Relaxed structures from a DFT study of these cases:
- an O vacancy with added F near the interface of amorphous HfO2 on amorphous In3GaZn2O8
- an O vacancy near the interface of amorphous HfO2 on amorphous In3GaZn2O8

They can include metastable forms and reference structures, such as a clean host or a free molecule. Learned potentials proposed many of the starting structures, and made any amorphous part.

A periodic cell (FGa10Hf40In30O160Zn20, charge +1), relaxed in r2SCAN:
261
Lattice="11 0 0 0 11 0 0 0 26.6804" pbc="T T T"
O 4.341 5.748 0.334
In 1.705 9.257 0.257
O 5.048 0.039 0.502
Ga 0.832 4.099 0.739
O 3.454 8.268 0.718
In 9.624 1.856 0.943
O 10.498 5.407 0.912
Zn 5.048 1.908 1.054
O 0.386 7.804 1.132
O 6.988 5.322 1.425
Zn 6.891 7.408 1.424
O 7.406 9.662 1.468
O 8.84 7.352 1.581
In 9.59 9.399 1.792
In 1.868 0.972 1.933
O 0.572 2.631 1.915
In 4.842 9.52 1.921
O 0.671 10.237 1.891
O 1.931 5.077 1.974
In 3.641 6.529 2.108
Zn 7.202 0.466 2.179
In 8.865 5.279 2.338
O 3.547 2.189 2.371
Zn 5.895 4.152 2.448
Ga 0.716 6.471 2.405
O 9.214 0.424 2.455
O 6.399 2.31 2.483
O 9.128 3.215 2.762
O 5.369 7.636 2.763
O 3.106 10.435 2.901
Zn 3 3.813 3.261
O 2.094 7.361 3.303
O 4.571 5.043 3.473
O 5.761 10.753 3.467
O 10.496 5.923 3.664
In 1.511 9.279 3.672
Zn 4.223 0.897 3.769
Zn 7.713 2.46 3.941
O 10.236 9.109 3.905
In 10.965 3.425 3.983
O 7.873 5.639 4.242
O 0.652 1.314 4.276
In 9.919 0.163 4.482
In 5.755 6.596 4.654
In 9.229 7.371 4.685
O 1.845 3.936 4.773
O 7.979 0.708 4.907
O 7.273 8.101 4.889
In 6.581 9.955 5.209
O 3.493 1.401 5.428
O 7.035 3.12 5.654
O 9.779 3.733 5.651
O 3.809 6.951 5.666
O 1.804 9.406 5.735
Ga 8.063 4.683 5.873
In 1.542 1.21 6.203
In 2.616 5.273 6.16
O 4.69 9.738 6.288
O 6.267 5.506 6.35
O 10.604 0.101 6.532
Ga 3.289 8.514 6.474
O 9.954 7.87 6.56
Ga 4.259 0.465 6.824
Zn 5.464 3.609 6.834
In 7.591 1.425 6.904
Zn 0.211 9.249 6.865
O 7.297 10.36 7.112
O 5.548 1.613 7.402
O 1.028 5.555 7.416
O 3.783 4.232 7.486
O 8.773 5.405 7.475
In 10.536 4.086 7.655
O 2.776 0.412 7.884
O 0.828 2.325 7.908
O 8.984 2.421 8.018
Ga 9.15 7.165 8.033
Zn 6.369 6.018 8.168
O 2.755 8.172 8.219
In 10.306 0.832 8.499
F 0.735 10.108 8.729
O 6.287 4.082 8.798
O 7.449 7.533 8.756
Zn 1.517 6.693 8.912
In 6.8 9.587 8.935
O 9.589 9.082 9.04
Zn 2.152 1.944 9.322
O 8.831 10.297 9.319
Zn 5.403 1.35 9.387
O 10.466 6.792 9.353
In 4.276 4.475 9.533
In 2.797 9.842 9.508
O 4.939 10.412 9.595
O 7.26 1.258 9.724
In 7.959 3.349 9.764
O 10.011 4.111 9.815
O 5.231 6.437 9.834
O 3.977 2.455 9.903
O 2.611 5.653 10.234
O 10.346 1.091 10.531
Ga 10.57 8.457 10.478
O 2.303 0.439 10.732
O 1.389 8.099 10.68
Ga 9.751 5.745 10.795
In 6.987 7.051 10.992
O 6.694 9.122 11.078
O 1.626 2.925 11.169
O 7.943 5.205 11.158
In 3.755 7.152 11.173
In 8.411 0.573 11.289
O 9.147 7.548 11.413
In 10.591 2.942 11.62
O 3.597 9.141 11.586
Ga 5.203 10.11 11.619
Zn 0.74 0.316 11.802
O 8.481 2.665 11.814
In 3.562 1.903 11.932
O 4.033 4.073 12.095
In 2.002 4.752 12.098
O 10.757 9.624 12.057
O 5.463 0.883 12.236
O 10.843 5.171 12.196
O 5.423 6.753 12.561
In 1.391 8.365 12.823
Zn 8.033 4.183 12.936
O 2.598 6.586 13.138
O 8.063 10.642 13.055
O 10.844 1.425 13.152
In 9.132 8.757 13.175
Ga 4.973 5.086 13.272
O 2.643 0.978 13.576
O 5.24 9.832 13.674
O 6.376 4.073 13.813
O 10.752 7.483 13.866
O 1.231 3.897 13.959
Zn 5.876 8.016 14.032
O 7.724 7.656 14.104
Hf 6.364 0.426 14.257
O 9.192 4.572 14.428
Hf 10.976 5.559 14.388
Zn 3.417 10.365 14.363
Zn 9.799 0.69 14.713
Hf 1.203 1.999 14.694
O 2.282 8.761 14.674
O 4.306 5.298 15.004
O 5.192 1.921 15.112
O 8.084 0.446 15.402
Hf 3.146 6.987 15.379
O 0.496 10.905 15.379
Zn 8.284 6.682 15.611
O 10.446 2.404 15.657
O 4.901 7.974 15.7
Hf 5.806 3.896 15.794
O 1.491 5.901 15.826
O 2.461 2.357 16.237
O 5.856 10.753 16.182
O 10.008 5.94 16.256
O 3.119 10.705 16.301
O 7.478 2.807 16.384
Hf 9.265 3.839 16.443
O 6.91 5.463 16.403
Hf 1.369 9.726 16.703
Hf 4.334 1.195 16.869
O 7.65 7.948 17.058
Hf 5.824 8.937 17.229
Hf 7.793 0.924 17.337
O 2.503 7.823 17.281
O 4.632 3.415 17.358
O 10.804 8.286 17.379
O 0.148 4.108 17.591
Hf 0.649 6.41 17.661
O 9.487 10.694 17.664
Hf 2.034 3.319 17.918
O 9.248 2.095 18.237
O 8.63 4.659 18.209
O 5.946 1.282 18.318
Hf 9.05 8.814 18.345
Hf 7.076 6.023 18.37
O 5.312 7.396 18.45
O 4.497 9.917 18.532
O 7.233 10.039 18.532
O 1.292 10.674 18.483
O 3.362 1.874 18.684
O 2.189 5.19 18.717
O 0.899 2.143 19.13
Hf 10.488 0.575 19.238
Hf 10.055 3.694 19.439
O 5.98 4.816 19.362
Hf 3.612 8.163 19.394
Hf 5.235 3.002 19.454
O 10.683 5.883 19.501
O 8.348 7.2 19.5
O 1.497 7.733 19.746
O 10.015 9.497 20.002
Hf 2.501 0.681 20.107
Hf 5.907 10.718 20.051
O 6.829 2.434 20.504
Hf 1.531 5.791 20.644
O 4.519 1.052 20.735
O 9.821 1.956 20.703
O 8.712 4.515 20.728
O 3.628 6.585 20.66
O 2.721 9.718 20.746
O 5.087 9.051 20.918
O 0.633 0.194 21.012
O 0.485 4.006 21.039
O 4.278 3.699 21.14
Hf 9.296 6.359 21.149
Hf 0.703 9.083 21.201
O 7.339 10.675 21.395
O 2.294 1.938 21.722
O 0.103 6.992 21.883
Hf 7.491 3.486 21.991
Hf 0.31 2.154 22.085
O 8.03 7.625 22.096
Hf 4.399 5.502 22.22
O 6.412 5.206 22.384
O 2.258 5.647 22.539
Hf 3.904 9.143 22.601
Hf 4.146 2.163 22.655
Hf 8.205 9.537 22.674
O 1.961 8.572 22.83
O 10.219 9.411 22.802
O 4.189 0.045 23.113
O 8.859 5.379 23.082
O 6.186 2.371 23.253
O 8.895 2.62 23.278
O 4.8 7.373 23.276
O 4.03 4.065 23.625
O 0.598 0.685 23.722
O 0.435 3.265 23.811
Hf 7.256 6.594 23.8
Hf 1.347 6.873 23.829
O 7.264 8.654 24.269
O 8.608 10.93 24.264
Hf 9.723 4.216 24.541
O 3.208 1.849 24.558
Hf 7.513 1.719 24.683
Hf 10.504 10.262 24.694
O 6.129 0.195 24.916
O 10.927 5.917 24.909
O 3.743 9.207 24.855
O 5.754 5.803 24.999
O 2.798 6.309 25.057
O 0.576 8.51 25.24
Hf 4.121 0.13 25.254
Hf 1.17 1.91 25.261
O 8.052 3.516 25.501
O 8.397 6.274 25.494
Hf 3.859 4.324 25.596
Hf 4.482 7.386 25.586
Hf 7.278 9.895 26.067
O 10.834 0.589 26.198
O 10.604 3.143 26.195
O 9.284 9.159 26.215
O 5.309 3.155 26.316
O 2.174 3.511 26.292
Zn 6.765 4.7 26.302
Hf 10.021 7.121 26.354
O 2.37 0.311 26.494
O 6.02 8.311 26.564
O 7.909 0.975 26.657

A periodic cell (FGa10Hf40In30O160Zn20, charge +1), relaxed in r2SCAN:
261
Lattice="11 0 0 0 11 0 0 0 26.6804" pbc="T T T"
O 4.322 5.731 0.333
In 1.703 9.244 0.254
O 5.044 0.007 0.506
Ga 0.823 4.073 0.736
O 3.443 8.248 0.729
In 9.615 1.823 0.941
O 10.506 5.397 0.92
Zn 5.074 1.872 1.035
O 0.381 7.795 1.134
O 6.963 5.304 1.434
Zn 6.892 7.406 1.433
O 7.438 9.644 1.473
O 8.84 7.331 1.6
In 9.613 9.394 1.808
In 1.884 0.949 1.911
O 0.56 2.606 1.923
In 4.837 9.487 1.929
O 0.695 10.221 1.912
O 1.918 5.03 2.005
In 3.641 6.507 2.11
Zn 7.228 0.412 2.254
In 8.844 5.271 2.324
O 3.54 2.177 2.361
Zn 5.885 4.11 2.441
Ga 0.706 6.451 2.39
O 9.244 0.42 2.501
O 6.346 2.254 2.539
O 9.075 3.203 2.741
O 5.368 7.599 2.773
O 3.115 10.424 2.921
Zn 2.999 3.801 3.247
O 2.087 7.316 3.312
O 4.565 5.01 3.481
O 5.784 10.674 3.484
Zn 4.295 0.887 3.712
O 10.508 5.859 3.662
In 1.536 9.253 3.714
In 10.903 3.445 3.919
O 10.255 9.084 3.888
Zn 7.698 2.411 3.959
O 7.884 5.604 4.261
O 0.632 1.41 4.385
In 9.954 0.149 4.561
In 5.769 6.544 4.662
In 9.241 7.366 4.67
O 1.855 3.891 4.835
O 7.951 0.666 4.911
O 7.271 8.053 4.895
In 6.632 9.913 5.257
O 3.604 1.413 5.392
O 7.107 3.077 5.699
O 9.841 3.726 5.669
O 3.838 6.93 5.689
O 1.786 9.197 5.765
Ga 8.11 4.643 5.875
In 1.746 2.005 6.082
In 2.493 5.424 6.132
O 4.681 9.727 6.234
O 6.254 5.47 6.393
O 9.911 7.87 6.548
Ga 3.317 8.491 6.535
O 10.29 10.924 6.574
Ga 4.338 0.442 6.748
In 7.673 1.359 6.95
Zn 5.595 3.571 6.919
Zn 0.241 9.243 6.942
O 7.276 10.335 7.193
O 5.552 1.6 7.422
O 3.83 4.299 7.437
O 8.759 5.312 7.501
O 0.97 5.58 7.456
O 2.744 3.284 7.613
In 10.536 3.993 7.718
F 2.804 0.27 7.785
O 0.717 2.138 7.921
Ga 9.143 7.057 7.955
O 9.016 2.371 8.104
Zn 6.382 6.088 8.19
O 2.88 8.112 8.287
In 10.329 0.574 8.545
O 6.302 4.095 8.827
O 7.538 7.569 8.768
O 0.541 9.768 8.854
Zn 1.482 6.743 8.975
In 7.012 9.688 9.11
O 10.421 7.028 9.3
Zn 5.388 1.273 9.422
Zn 2.083 2.187 9.378
In 2.62 9.754 9.608
O 4.894 10.364 9.605
O 7.26 1.126 9.692
O 9.062 10.011 9.715
In 8 3.343 9.759
O 10.049 4.247 9.819
In 4.401 4.476 9.754
O 4.029 2.464 9.93
O 5.279 6.456 9.855
O 2.664 5.645 10.223
Ga 10.515 8.809 10.241
O 10.406 1.223 10.506
O 2.286 0.526 10.625
O 1.377 8.021 10.705
Ga 9.791 5.917 10.791
In 7.02 7.088 11.037
In 3.744 7.216 11.141
In 8.529 0.545 11.243
O 1.638 2.996 11.191
O 7.993 5.261 11.161
O 6.636 9.121 11.169
O 9.164 7.669 11.344
In 10.576 3.039 11.619
Ga 5.142 10.143 11.589
O 3.522 9.187 11.655
Zn 0.767 0.408 11.801
O 8.456 2.685 11.762
In 3.555 1.913 11.932
O 4.065 4.112 12.078
In 2.014 4.816 12.119
O 10.828 9.698 12.051
O 5.432 0.904 12.237
O 10.858 5.249 12.186
O 5.394 6.792 12.554
In 1.347 8.364 12.801
Zn 8.033 4.216 12.904
O 10.814 1.508 13.138
In 9.148 8.806 13.113
O 8.096 10.705 13.055
O 2.6 6.61 13.172
Ga 4.977 5.136 13.283
O 2.581 0.976 13.533
O 5.217 9.868 13.683
O 6.381 4.109 13.8
O 10.717 7.514 13.878
O 1.22 3.931 13.953
Zn 5.881 8.065 14.01
O 7.729 7.689 14.051
Hf 6.36 0.441 14.233
Zn 3.382 10.371 14.337
O 9.191 4.59 14.407
Hf 10.963 5.595 14.389
Zn 9.763 0.718 14.66
Hf 1.169 2.027 14.692
O 2.239 8.775 14.687
O 4.298 5.308 15.009
O 5.183 1.938 15.09
O 8.071 0.453 15.405
Hf 3.135 7.008 15.371
O 0.469 10.946 15.368
Zn 8.273 6.72 15.571
O 10.422 2.429 15.654
O 4.896 7.991 15.681
Hf 5.804 3.904 15.778
O 1.478 5.926 15.834
O 2.45 2.384 16.221
O 5.848 10.776 16.183
O 9.986 5.96 16.256
O 3.102 10.732 16.282
O 7.467 2.814 16.379
Hf 9.243 3.866 16.432
O 6.93 5.465 16.383
Hf 1.349 9.748 16.667
Hf 4.329 1.211 16.852
O 7.637 7.959 17.043
Hf 5.81 8.952 17.214
Hf 7.782 0.93 17.33
O 4.639 3.419 17.348
O 2.506 7.838 17.295
O 10.797 8.299 17.37
O 0.13 4.12 17.588
Hf 0.636 6.425 17.662
O 9.476 10.695 17.66
Hf 2.014 3.326 17.91
O 9.235 2.094 18.242
O 8.614 4.66 18.215
O 5.934 1.287 18.317
Hf 9.038 8.819 18.333
Hf 7.064 6.032 18.351
O 5.3 7.401 18.432
O 4.482 9.92 18.528
O 7.221 10.041 18.53
O 1.284 10.682 18.468
O 3.351 1.886 18.674
O 2.177 5.193 18.717
O 0.885 2.148 19.124
Hf 10.478 0.575 19.228
Hf 5.227 3.007 19.44
Hf 10.041 3.691 19.432
O 5.97 4.825 19.353
Hf 3.586 8.16 19.358
O 10.667 5.881 19.503
O 8.334 7.202 19.491
O 1.47 7.727 19.737
O 10.005 9.494 19.996
Hf 5.9 10.717 20.046
Hf 2.494 0.675 20.087
O 6.815 2.437 20.504
Hf 1.516 5.788 20.64
O 4.508 1.049 20.729
O 9.812 1.952 20.705
O 8.707 4.511 20.738
O 3.611 6.597 20.656
O 2.71 9.708 20.732
O 5.085 9.054 20.915
O 0.629 0.191 21.003
O 0.478 4 21.037
O 4.268 3.696 21.133
Hf 9.282 6.359 21.139
Hf 0.692 9.08 21.191
O 7.329 10.678 21.4
O 2.289 1.929 21.714
O 0.089 6.987 21.885
Hf 7.48 3.481 21.99
Hf 0.307 2.151 22.072
O 8.014 7.622 22.097
Hf 4.387 5.497 22.202
O 6.401 5.202 22.386
O 2.251 5.64 22.535
Hf 4.138 2.155 22.643
Hf 3.898 9.131 22.582
Hf 8.189 9.534 22.676
O 1.951 8.565 22.823
O 10.204 9.408 22.8
O 4.182 0.031 23.11
O 8.848 5.377 23.092
O 6.178 2.362 23.257
O 8.882 2.614 23.283
O 4.793 7.365 23.276
O 4.025 4.06 23.618
O 0.591 0.673 23.721
O 0.426 3.254 23.811
Hf 7.246 6.587 23.799
Hf 1.339 6.867 23.821
O 7.255 8.646 24.28
O 8.6 10.922 24.274
Hf 9.714 4.205 24.538
O 3.204 1.841 24.556
Hf 7.505 1.713 24.684
Hf 10.498 10.249 24.689
O 6.123 0.189 24.924
O 10.918 5.91 24.908
O 3.731 9.194 24.859
O 5.747 5.797 25.006
O 2.791 6.3 25.055
Hf 4.117 0.115 25.244
O 0.571 8.5 25.24
Hf 1.163 1.899 25.253
O 8.049 3.506 25.51
O 8.385 6.267 25.508
Hf 3.854 4.309 25.588
Hf 4.473 7.376 25.585
Hf 7.275 9.888 26.077
O 10.836 0.572 26.203
O 10.597 3.126 26.2
O 9.283 9.146 26.22
O 5.307 3.149 26.326
O 2.169 3.498 26.294
Zn 6.764 4.699 26.3
Hf 10.015 7.115 26.348
O 2.37 0.299 26.493
O 6.006 8.308 26.585
O 7.899 0.964 26.666

A periodic cell (FGa10Hf40In30O160Zn20, net moment 1 μB), relaxed in r2SCAN:
261
Lattice="11 0 0 0 11 0 0 0 26.6804" pbc="T T T"
O 4.354 5.749 0.32
In 1.725 9.254 0.255
O 5.077 0.035 0.49
O 3.473 8.267 0.713
Ga 0.845 4.088 0.756
O 10.512 5.404 0.9
In 9.647 1.824 0.963
Zn 5.113 1.896 1.083
O 0.388 7.812 1.147
O 7.006 5.288 1.417
Zn 6.898 7.365 1.409
O 7.409 9.679 1.481
O 8.843 7.346 1.591
In 9.623 9.392 1.792
In 1.953 0.983 1.879
O 0.621 2.606 1.929
In 4.908 9.518 1.925
O 0.716 10.258 1.885
O 1.944 5.09 1.962
In 3.655 6.52 2.101
Zn 7.236 0.42 2.326
In 8.889 5.248 2.318
O 3.604 2.206 2.42
Ga 0.732 6.473 2.424
O 9.245 0.397 2.494
O 6.473 2.288 2.491
Zn 5.942 4.125 2.496
O 9.183 3.194 2.739
O 5.386 7.619 2.741
O 3.167 10.454 2.848
Zn 3.025 3.824 3.326
O 2.112 7.372 3.306
O 4.603 5.041 3.46
O 5.781 10.719 3.548
In 1.582 9.308 3.646
O 10.491 5.915 3.659
Zn 4.234 0.87 3.832
O 10.281 9.068 3.886
Zn 7.806 2.454 3.958
In 0.007 3.37 4.023
O 7.855 5.6 4.207
O 0.617 1.289 4.365
In 9.93 0.078 4.552
In 9.202 7.356 4.619
In 5.732 6.594 4.662
O 1.825 4.099 4.762
O 7.997 0.68 4.929
O 7.267 8.088 4.865
In 6.622 9.928 5.325
O 3.48 1.384 5.482
O 6.956 3.089 5.621
O 9.666 3.559 5.601
O 3.853 6.967 5.664
O 1.958 9.615 5.669
Ga 8.016 4.641 5.833
In 1.534 0.914 6.241
In 2.517 5.396 6.273
O 4.744 9.739 6.318
O 6.293 5.503 6.354
O 9.864 7.836 6.522
Ga 3.337 8.491 6.572
O 10.617 10.806 6.582
Zn 5.417 3.604 6.825
Zn 0.406 8.949 6.789
Ga 4.275 0.445 6.863
In 7.559 1.447 6.892
O 7.445 10.372 7.217
O 5.544 1.601 7.448
O 1.786 7.63 7.401
O 3.804 4.332 7.499
O 8.75 5.253 7.453
In 10.449 3.796 7.64
O 0.941 5.162 7.562
O 2.787 0.307 7.919
O 0.749 2.056 7.914
Ga 9.095 6.997 7.925
O 8.982 2.257 8.095
Zn 6.4 5.994 8.173
In 10.216 0.526 8.536
O 3.558 8.304 8.56
O 6.317 3.969 8.801
O 7.521 7.546 8.758
F 0.65 9.795 8.866
Zn 1.264 6.493 8.961
In 7.06 9.685 9.114
O 10.334 6.962 9.306
Zn 2.044 1.996 9.362
Zn 5.462 1.353 9.453
In 4.296 4.41 9.553
In 2.825 9.979 9.575
O 9.184 9.916 9.678
O 5.01 10.445 9.692
O 7.32 1.04 9.764
In 7.972 3.288 9.807
O 9.973 4.164 9.814
O 5.353 6.292 9.817
O 3.95 2.403 9.88
O 2.63 5.678 10.185
Ga 10.45 8.663 10.385
O 10.423 1.157 10.503
In 3.778 7.344 10.651
O 1.263 8.026 10.689
O 2.251 0.507 10.779
Ga 9.732 5.826 10.796
O 1.629 3.007 11.14
In 6.979 7.029 11.073
O 7.952 5.21 11.199
O 6.656 9.068 11.156
In 8.588 0.506 11.321
O 9.138 7.597 11.4
In 10.599 3.007 11.614
O 3.541 9.138 11.605
Ga 5.184 10.121 11.64
O 8.476 2.638 11.808
Zn 0.727 0.339 11.886
In 3.542 1.933 11.944
O 4.031 4.08 12.057
In 2.023 4.83 12.072
O 10.757 9.664 12.117
O 10.852 5.221 12.166
O 5.422 0.911 12.271
O 5.241 6.81 12.476
In 1.359 8.325 12.786
Zn 8.071 4.181 12.948
O 8.042 10.632 13.073
O 10.784 1.478 13.162
Ga 4.963 5.136 13.21
In 9.104 8.748 13.185
O 2.252 6.473 13.405
O 2.596 0.983 13.568
O 5.205 9.846 13.671
O 6.379 4.141 13.772
O 1.216 3.876 13.923
O 10.688 7.532 13.929
O 7.645 7.596 14.019
Zn 5.794 8.002 13.978
Hf 6.344 0.434 14.238
O 9.254 4.598 14.408
Hf 0.06 5.613 14.383
Zn 3.376 10.363 14.351
Zn 9.777 0.703 14.73
Hf 1.177 2.022 14.695
O 2.251 8.769 14.673
O 4.305 5.314 14.96
O 5.192 1.954 15.09
O 8.058 0.464 15.405
Hf 3.094 6.964 15.37
O 0.468 10.919 15.376
Zn 8.288 6.7 15.556
O 10.434 2.409 15.691
O 4.86 7.976 15.68
Hf 5.804 3.926 15.75
O 1.51 5.824 15.934
O 2.454 2.397 16.224
O 5.818 10.771 16.165
O 10.017 5.973 16.25
O 3.094 10.745 16.292
O 7.483 2.839 16.36
Hf 9.271 3.882 16.419
O 6.921 5.481 16.377
Hf 1.357 9.739 16.68
Hf 4.321 1.236 16.842
O 7.637 7.971 17.02
Hf 5.796 8.944 17.189
Hf 7.779 0.958 17.33
O 4.652 3.438 17.334
O 2.473 7.842 17.292
O 10.784 8.311 17.381
O 0.115 4.119 17.614
Hf 0.625 6.441 17.689
O 9.469 10.713 17.657
Hf 2.001 3.344 17.908
O 8.616 4.673 18.202
O 5.929 1.301 18.304
O 9.219 2.1 18.263
Hf 7.068 6.038 18.343
Hf 9.023 8.835 18.328
O 5.297 7.407 18.427
O 4.479 9.918 18.52
O 7.21 10.052 18.512
O 1.279 10.685 18.474
O 3.349 1.911 18.671
O 2.176 5.189 18.747
O 0.885 2.151 19.125
Hf 10.473 0.582 19.232
O 5.969 4.842 19.348
Hf 5.226 3.025 19.433
Hf 10.03 3.697 19.438
Hf 3.592 8.167 19.369
O 10.666 5.888 19.515
O 8.336 7.214 19.482
O 1.473 7.731 19.742
O 10 9.506 19.995
Hf 5.892 10.718 20.031
Hf 2.491 0.693 20.082
O 6.817 2.458 20.495
O 4.509 1.059 20.715
O 9.809 1.958 20.711
O 8.695 4.53 20.728
Hf 1.518 5.791 20.654
O 3.616 6.606 20.665
O 2.71 9.724 20.73
O 5.079 9.056 20.906
O 0.628 0.201 21.005
O 0.469 4.008 21.046
O 4.275 3.711 21.133
Hf 9.286 6.371 21.141
Hf 0.694 9.091 21.191
O 7.323 10.676 21.383
O 2.29 1.942 21.71
O 0.095 6.996 21.889
Hf 7.484 3.492 21.99
Hf 0.304 2.158 22.08
O 8.021 7.635 22.089
Hf 4.4 5.511 22.212
O 6.413 5.216 22.384
O 2.258 5.646 22.543
Hf 4.146 2.169 22.638
Hf 3.902 9.147 22.585
Hf 8.202 9.548 22.666
O 1.958 8.58 22.822
O 10.219 9.411 22.796
O 4.199 0.048 23.099
O 8.865 5.389 23.086
O 6.188 2.372 23.247
O 8.903 2.628 23.271
O 4.799 7.382 23.272
O 4.038 4.072 23.621
O 0.599 0.684 23.717
O 0.438 3.266 23.814
Hf 7.267 6.604 23.804
Hf 1.351 6.881 23.827
O 8.625 10.938 24.246
O 7.277 8.664 24.27
O 3.211 1.852 24.54
Hf 9.729 4.221 24.544
Hf 7.532 1.721 24.675
Hf 10.51 10.26 24.689
O 6.147 0.198 24.903
O 10.935 5.92 24.907
O 3.753 9.217 24.851
O 5.766 5.809 24.995
O 2.804 6.319 25.054
Hf 4.141 0.14 25.24
O 0.584 8.51 25.244
Hf 1.175 1.912 25.254
O 8.051 3.528 25.484
O 8.408 6.289 25.497
Hf 3.864 4.322 25.594
Hf 4.491 7.393 25.584
Hf 7.287 9.915 26.084
O 10.857 0.578 26.197
O 10.61 3.133 26.206
O 9.291 9.166 26.224
O 5.302 3.14 26.318
O 2.182 3.505 26.293
Zn 6.749 4.681 26.299
Hf 10.033 7.12 26.359
O 2.394 0.318 26.476
O 7.95 0.974 26.627
O 6.039 8.31 26.567
